Relaxed surfaces of Rb2HfO3 (Pnma)

Miller indices refer to the conventional cell with roughly a = 5.9 Å, b = 12.5 Å, c = 7.4 Å. A slab's termination, or an adsorbate's site, needn't be the most stable one. Unless it was free, the lattice is the bulk crystal's, which may come from another functional.

A (010) slab (4 Hf, 12 O and 8 Rb atoms), relaxed in r2SCAN:
24
Lattice="5.9661 0 0 0 7.4113 0 0 0 26.2694" pbc="T T F"
Rb 1.57 4.34 7.97
Rb 4.553 6.777 7.97
O 4.344 4.108 8.493
O 1.361 7.009 8.493
O 3.65 1.245 9.918
O 0.667 2.46 9.918
Hf 1.714 0.737 9.981
Hf 4.697 2.968 9.981
O 4.4 3.925 11.607
O 1.417 7.192 11.607
Rb 1.537 4.395 12.033
Rb 4.52 6.722 12.033
Rb 1.446 0.69 14.237
Rb 4.429 3.016 14.237
O 4.549 0.219 14.662
O 1.566 3.486 14.662
Hf 1.269 4.443 16.288
Hf 4.252 6.674 16.288
O 5.299 4.951 16.351
O 2.316 6.166 16.351
O 4.605 0.402 17.777
O 1.622 3.303 17.777
Rb 1.413 0.634 18.3
Rb 4.396 3.071 18.3
